Relaxed structures: amorphous Ge13Si7S80

A learned potential made each cell by melting and quenching, and set its density. DFT then relaxed only the atoms.

A cell of the glass (Ge10S64Si6), relaxed in r2SCAN-D3:
80
Lattice="13.3327 0 0 0 13.3327 0 0 0 13.3327" pbc="T T T"
S 12.798 7.491 0.259
S 9.685 13.08 0.344
S 10.785 7.463 0.387
Ge 5.056 12.716 0.628
Ge 0.516 13.15 0.596
S 12.117 4.135 1.012
S 5.29 8.593 1.205
S 2.041 9.105 1.293
S 6.454 0.956 1.375
S 10.26 1.337 1.523
S 12.46 11.899 1.855
S 1.674 1.096 2.05
S 8.575 10.217 2.066
S 6.496 5.247 2.348
Si 3.84 9.723 2.286
S 8.055 6.604 2.368
Ge 7.092 8.622 2.508
S 4.268 11.799 2.515
Ge 1.585 8.255 3.289
S 0.212 1.032 3.54
S 1.352 6.062 3.666
S 13.303 12.364 3.715
S 5.163 5.701 3.814
S 12.905 8.8 4.031
S 11.148 5.587 4.125
Si 8.279 10.668 4.135
S 3.393 9.111 4.286
Si 12.887 6.735 4.61
S 6.776 9.218 4.629
S 7.633 12.636 4.681
S 8.515 3.154 4.912
S 5.324 2.171 5.144
S 10.12 10.543 5.219
S 3.479 2.942 5.655
S 6.088 5.656 5.674
Si 6.685 3.623 5.936
S 10.825 0.743 6.021
Ge 9.335 12.421 6.101
Si 10.975 5.591 6.259
Si 9.621 2.409 6.591
S 12.807 6.571 6.733
S 9.275 6.756 6.836
S 4.455 12.45 6.908
S 0.844 1.459 7.154
S 11.114 3.747 7.326
Ge 2.956 2.053 7.675
S 2.784 9.588 7.723
S 4.564 10.573 7.726
S 7.057 3.585 8.037
S 8.185 1.826 8.087
S 8.762 11.999 8.242
S 4.454 0.559 8.415
S 2.459 5.262 8.364
S 10.034 7.284 8.694
S 10.377 10.852 8.809
S 0 1.192 8.991
S 3.201 3.57 9.325
S 0.054 12.444 9.282
S 0.61 8.257 9.62
S 2.239 9.446 9.8
Ge 1.371 6.168 10.105
S 11.597 11.918 10.098
S 9.357 5.999 10.175
S 12.92 4.996 10.758
S 7.633 6.696 10.876
S 10.122 2.588 11.42
S 6.861 12.838 11.361
S 2.722 12.888 11.459
S 2.743 6.501 11.875
S 8.258 8.552 11.993
S 10.21 8.602 11.971
S 12.975 1.06 12.299
S 8.273 2.853 12.265
S 6.156 11.329 12.593
S 1.68 11.65 12.736
S 3.727 0.775 12.76
Ge 13.284 5.369 12.937
Ge 7.827 0.762 12.959
Ge 11.43 2.33 13.245
S 2.138 5.032 13.199

A cell of the glass (Ge11S64Si5), relaxed in r2SCAN-D3:
80
Lattice="13.3347 0 0 0 13.3347 0 0 0 13.3347" pbc="T T T"
S 0.824 0.2 0.037
S 8.912 13.106 0.114
S 6.202 2.206 0.191
S 11.021 2.558 0.259
S 12.728 5.631 0.318
S 9.113 5.562 0.625
S 11.956 11.221 0.714
S 8.746 11.268 1.075
S 12.038 9.218 1.153
S 0.468 12.045 1.353
Ge 7.556 0.968 1.469
S 6.755 11.193 1.455
S 0.951 2.848 2.293
Ge 13.102 4.744 2.312
Ge 10.551 2.553 2.455
S 3.52 10.676 2.72
S 10.778 8.963 2.762
S 6.595 12.767 2.801
S 8.387 2.455 2.925
S 4.289 3.841 2.885
S 11.169 4.493 3.402
S 1.313 5.924 3.39
S 11.76 0.93 3.466
Si 2.256 3.991 3.535
S 4.77 7.38 3.547
S 6.828 7.767 3.583
S 3.081 12.411 3.79
S 10.485 12.726 3.877
Ge 4.16 9.355 4.406
S 11.787 9.276 4.533
S 1.385 11.916 4.833
Ge 4.618 3.394 5.047
S 5.748 1.469 5.355
S 12.061 7.438 5.42
S 5.983 10.258 5.38
S 7.048 8.474 5.468
S 2.456 3.362 5.571
S 9.447 13.128 5.615
S 2.41 8.904 5.734
S 5.74 4.916 6.281
S 10.258 7.028 6.33
S 2.086 10.842 6.434
S 7.497 3.835 6.501
S 12.844 0.613 7.022
S 6.738 2.042 7.088
S 12.827 4.311 7.249
Ge 10.947 12.806 7.256
S 11.696 10.77 7.685
S 9.821 9.855 8.081
Ge 12.225 2.395 8.196
S 10.331 7.899 8.205
S 10.013 2.278 8.491
S 2.772 4.677 8.851
Si 0.648 4.482 9.042
S 6.716 9.064 9.012
S 9.936 0.303 9.084
S 5.681 10.69 9.604
S 3.274 8.18 9.653
S 0.092 2.672 10.055
S 0.257 6.301 10.062
S 1.751 11.834 10.12
Si 2.39 6.302 10.172
S 6.638 0.367 10.36
S 7.152 11.783 10.688
S 7.105 5.746 10.883
Ge 7.002 7.973 10.98
S 0.104 11.029 10.999
S 10.552 4.99 11.108
S 3.345 1.697 11.289
S 9.081 8.26 11.73
Ge 3.664 8.205 11.848
S 0.594 9.171 11.788
Si 8.944 6.133 11.908
Ge 2.492 13.042 11.902
Ge 5.224 0.785 12.102
S 3.162 6.046 12.145
S 5.681 8.756 12.588
S 4.347 12.215 12.851
S 2.2 9.47 13.028
Si 10.884 4.649 13.188

A cell of the glass (Ge10S64Si6), relaxed in r2SCAN-D3:
80
Lattice="13.3327 0 0 0 13.3327 0 0 0 13.3327" pbc="T T T"
S 8.302 3.244 0
S 12.12 12.898 0.049
S 5.156 4.893 0.072
S 10.576 11.566 0.148
S 11.427 8.133 0.579
S 8.137 6.467 0.707
Ge 2.572 10.929 1.07
S 11.437 1.053 1.333
S 11.527 4.625 1.279
Ge 9.296 4.675 1.391
S 3.641 7.851 1.452
Ge 1.736 6.585 1.628
S 1.987 12.896 1.924
S 10.763 10.963 2.124
S 8.232 0.228 2.232
S 2.609 4.703 2.542
S 3.347 9.503 2.617
Ge 10.328 13.052 2.798
S 0.236 7.525 3.013
S 5.677 3.293 3.155
S 0.649 12.246 3.375
S 0.926 4.062 3.487
S 5.172 13.256 3.481
S 9.21 4.27 3.572
S 6.558 6.794 3.831
Si 7.233 13.092 4.032
Ge 7.107 4.649 4.193
Si 5.478 1.731 4.585
S 1.345 7.057 4.687
S 7.97 11.19 4.75
S 10.91 0.452 4.82
S 11.464 9.447 4.967
S 4.976 6.902 5.15
S 1.175 13.021 5.184
S 0.819 5.159 5.267
S 7.298 1.218 5.583
S 9.857 8.292 5.55
S 3.911 2.359 5.866
S 10.456 6.417 6.078
S 7.191 4.389 6.399
S 2.057 11.651 6.433
Ge 10.634 12.334 6.488
S 12.093 10.602 6.551
S 8.512 11.589 6.694
S 4.045 12.185 6.755
Ge 6.026 6.204 6.987
S 12.208 3.035 7.063
Si 3.857 0.887 7.414
S 10.548 2.112 7.837
S 10.809 6.428 8.128
S 7.342 7.612 8.129
S 12.824 6.077 8.237
S 1.998 1.368 8.311
S 11.102 0.187 8.356
S 4.57 5.755 8.612
S 13.054 4.064 8.653
S 5.408 1.268 8.827
S 10.123 9.999 9.214
Ge 6.196 6.708 9.83
S 2.554 9.184 10.076
Ge 2.456 0.524 10.314
S 4.671 0.067 10.36
S 11.755 9.61 10.446
S 1.088 12.105 10.464
S 8.746 10.582 10.583
S 7.542 5.133 10.682
S 3.299 3.383 11.199
S 3.374 7.689 11.252
S 11.027 6.033 11.419
S 5.373 8.086 11.4
S 8.492 8.813 11.649
Si 2.165 10.644 11.591
S 1.824 2.091 11.802
Ge 10.664 8.199 11.821
S 4.834 3.033 12.537
S 3.899 11.339 12.637
Si 7.207 4.991 12.769
S 0.818 6.064 12.959
S 0.967 9.935 13.206
Si 12.046 6.187 13.287

A cell of the glass (Ge11S64Si5), relaxed in r2SCAN-D3:
80
Lattice="13.3347 0 0 0 13.3347 0 0 0 13.3347" pbc="T T T"
S 9.632 13.215 0.141
Si 2.599 8.758 0.255
S 12.747 0.776 0.396
S 2.562 2.39 0.668
S 2.86 5.529 0.944
S 1.95 10.652 0.968
S 6.633 7.117 1.378
Si 11.184 13.316 1.609
S 3.162 7.424 1.816
Ge 8.778 7.694 1.78
S 6.511 5.163 2.012
S 6.665 10.271 1.977
S 4.029 2.379 2.111
S 11.724 11.47 2.534
S 8.586 9.827 2.551
S 13.088 6.778 2.94
S 9.63 6.106 3.095
S 10.712 1.181 3.308
S 5.284 9.596 3.375
S 3.155 1.163 3.523
S 0.538 3.113 3.599
S 7.14 1.893 3.93
S 5.651 5.086 3.854
S 4.351 11.269 4.138
Si 11.323 6.857 4.155
Ge 0.367 5.203 4.396
Ge 11.357 12.673 4.381
S 8.347 3.406 4.532
S 2.149 2.405 4.764
S 8.037 12.199 4.751
S 10.726 8.727 4.997
S 0.122 12.77 5.225
S 7.107 4.869 5.325
S 6.996 0.491 5.429
S 2.31 5.559 5.387
S 11.843 5.414 5.657
S 9.782 11.984 5.816
S 4.78 11.676 6.124
S 0.663 8.778 6.213
S 12.815 2.29 6.742
Ge 11.888 8.738 6.923
Ge 1.819 7.053 6.96
S 0.034 0.252 7.067
S 3.16 10.961 7.174
S 3.936 7.732 7.254
S 9.528 1.518 8.047
S 4.692 3.51 8.015
S 11.679 10.672 8.022
S 8.705 3.382 8.341
S 3.756 9.431 8.4
S 8.053 9.934 8.35
S 2.729 3.147 8.484
S 10.814 7.49 8.458
S 8.225 11.978 8.618
S 12.853 2.847 8.681
S 0.678 6.265 8.669
Ge 10.127 9.52 9.15
S 5.417 0.136 9.298
Ge 11.157 1.656 9.576
Ge 5.696 2.352 9.68
Ge 2.118 4.924 9.721
S 7.688 3.246 10.115
S 7.043 12.569 10.204
S 11.68 13.022 10.496
S 2.385 11.875 10.717
S 3.661 6.128 10.761
S 1.932 0.526 11.046
S 10.093 10.098 11.319
S 10.732 2.681 11.498
S 0.937 4.411 11.565
S 4.874 2.918 11.659
S 8.844 8.571 11.954
Si 11.189 0.746 12.289
Si 2.151 5.99 12.312
Ge 3.597 1.253 12.364
S 4.288 9.331 12.362
S 1.062 7.815 12.462
Ge 3.33 11.295 12.647
S 9.983 7.417 13.229
S 4.766 12.889 13.187

A cell of the glass (Ge10S64Si6), relaxed in r2SCAN-D3:
80
Lattice="13.3327 0 0 0 13.3327 0 0 0 13.3327" pbc="T T T"
Si 4.501 5.508 0.331
Si 7.976 10.941 0.279
S 9.669 6.859 0.439
S 10.076 10.617 0.423
S 6.689 9.228 0.461
S 0.162 6.57 0.596
S 0.825 0.846 0.652
S 9.344 2.011 1.318
S 6.341 5.942 1.298
S 0.194 8.514 1.264
S 3.299 4.614 1.859
S 10.532 3.469 2.126
S 2.008 8.895 2.137
S 7.703 12.041 2.098
S 4.945 1.164 2.325
Si 9.716 11.403 2.374
S 9.756 6.64 2.477
S 11.192 12.846 2.937
S 9.159 4.764 3.029
S 6.191 2.479 3.29
S 3.258 0.952 3.471
Ge 3.413 5.949 3.673
S 2.156 7.866 3.891
S 9.949 10.042 4.001
S 7.692 1.423 4.236
S 5.535 6.493 4.44
Si 11.35 11.533 4.61
S 3.421 12.556 4.574
S 12.543 6.238 5.148
S 13.287 10.723 5.063
S 2.503 4.623 5.2
S 11.653 4.516 5.832
S 7.2 1.089 6.204
Ge 1.132 5.997 6.31
S 5.359 6.155 6.411
S 10.893 12.52 6.446
S 6.205 12.633 6.401
S 4.184 13.004 6.425
S 6.227 4.187 6.473
S 10.003 5.021 6.963
Ge 12.644 11.296 7.114
S 2.034 7.849 7.23
S 8.577 10.404 7.824
S 8.126 8.399 7.875
S 0.811 4.954 8.248
S 0.804 12.525 8.179
S 12.106 9.468 8.292
S 6.613 3.933 8.449
S 10.615 5.958 8.667
Si 1.916 6.638 8.985
S 5.522 2.342 9.207
S 3.491 2.719 9.331
Ge 10.327 10.378 9.259
S 3.891 6.124 9.615
S 11.526 4.547 9.936
S 5.689 9.562 9.967
Ge 7.625 8.448 10.07
S 10.837 12.403 10.063
Ge 13.065 12.633 10.15
S 4.145 12.627 10.226
S 0.941 7.776 10.512
Si 3.477 4.343 10.728
S 13.258 1.465 10.785
S 9.576 9.11 10.941
S 7.246 6.52 11.122
S 9.182 2.578 11.345
Ge 5.426 11.214 11.409
S 10.414 4.318 11.572
S 1.557 4.381 11.65
S 0.73 11.338 11.663
S 7.389 12.144 11.944
Ge 2.717 12.355 11.929
S 4.977 4.003 12.204
Ge 1.615 6.538 12.231
S 12.519 1.451 12.641
S 2.484 1.057 12.909
S 3.643 7.274 12.868
S 8.198 2.783 13.103
S 3.985 10.935 13.108
Ge 7.526 7.217 13.227

A cell of the glass (Ge10S64Si6), relaxed in r2SCAN-D3:
80
Lattice="13.3327 0 0 0 13.3327 0 0 0 13.3327" pbc="T T T"
S 12.087 4.047 0.066
Ge 4.27 1.771 0.301
S 6.143 11.158 0.492
S 8.941 4.841 0.734
S 1.602 9.843 0.894
S 9.446 13.083 1.204
S 5.726 3.205 1.266
Si 0.324 8.217 1.406
S 8.986 9.809 1.359
S 3.971 0.009 1.639
S 4.931 6.582 1.606
S 1.493 6.466 1.713
S 5.977 12.881 1.656
S 12.804 3.174 1.805
S 6.962 9.812 1.798
S 9.945 11.336 2.304
S 2.808 9.72 2.583
Ge 3.204 7.515 2.689
S 6.45 6.686 2.986
S 12.552 8.666 3.199
S 5.828 2.749 3.256
S 11.607 3.835 3.345
S 11.296 7.046 3.264
S 0.366 0.466 3.767
S 4.43 3.817 4.304
S 12.289 5.492 4.296
S 0.574 11.904 4.598
Ge 5.28 5.884 4.724
S 8.528 4.697 4.825
S 4.214 11.881 4.823
S 3.446 7.172 4.86
S 7.408 13.271 5.408
S 0.332 1.591 5.466
S 8.9 8.213 5.759
Ge 2.331 12.397 5.901
S 2.261 1.305 6.168
S 10.584 11.035 6.196
Si 8.3 6.246 6.293
S 10.081 1.934 6.385
Ge 5.69 12.241 6.428
Si 8.82 3.625 6.663
S 6.197 6.321 6.723
S 12.144 7.929 6.822
S 6.801 10.409 7.04
Si 8.288 0.952 7.062
Si 10.361 9.094 7.07
S 7.14 2.673 7.572
S 2.155 11.1 7.71
S 9.374 5.304 7.876
S 0.965 5.798 7.972
S 4.901 0.205 8.084
Ge 10.201 11.699 8.292
S 5.752 9.353 8.428
Si 12.905 7.272 8.685
S 8.514 13.074 8.801
S 12.122 12.647 8.966
S 9.854 9.608 9.08
Ge 3.321 12.352 9.136
S 3.29 3.589 9.369
S 3.853 7.079 9.672
Ge 2.24 5.516 9.79
S 0.523 8.723 9.938
S 1.854 0.385 10.102
S 11.537 6.401 10.089
S 5.94 10.429 10.192
S 11.614 0.767 10.347
S 4.038 10.955 10.733
Ge 3.102 2.035 10.954
S 7.848 5.844 11.094
Ge 13.137 7.209 11.422
S 5.934 5.254 11.533
S 4.675 6.885 11.539
S 5.134 1.362 11.608
S 1.311 5.613 11.809
S 11.793 13.31 12.193
S 9.771 12.704 12.604
S 8.755 6.478 12.833
S 2.305 2.626 12.948
S 10.148 3.452 13.142
S 12.169 8.021 13.232
